Relaxed point defects in Mg2Ni3Ga (R-3m)

Each is one defect in a periodic cell, named by the atoms that it adds and removes. Nearby atoms may have rearranged, and its site needn't be the most stable one. Unless it was free, the lattice is the bulk crystal's, which may come from another functional.

One interstitial C atom (CGa4Mg8Ni12), relaxed in r2SCAN with the lattice free:
25
Lattice="4.9557 2.8612 -3.9244 9.9115 0 0 4.9557 -2.8612 -7.8489" pbc="T T T"
Ni 9.96 -1.409 -9.783
Ni 14.896 -1.409 -9.783
Mg 12.428 -1.492 -8.383
Mg 7.472 -1.421 -8.141
Ga 5.015 -2.84 -7.828
Ga 9.929 -2.84 -7.828
Ga 7.472 1.417 -7.828
Mg 9.959 0.015 -7.354
Mg 14.897 0.015 -7.354
Ni 12.428 -0.066 -6.008
Ni 3.771 -2.134 -5.858
Ni 6.223 -2.142 -5.881
Ni 8.721 -2.142 -5.881
Ni 11.173 -2.134 -5.858
Ni 7.472 0.022 -5.881
Ni 6.239 2.141 -5.858
Ni 8.705 2.141 -5.858
C 12.428 1.44 -5.039
Mg 4.933 0.045 -4.458
Mg 10.011 0.045 -4.458
Ga 7.472 -1.421 -4.006
Mg 7.472 1.43 -3.43
Mg 12.428 1.44 -2.935
Ni 6.167 -0.668 -2.083
Ni 8.777 -0.668 -2.083
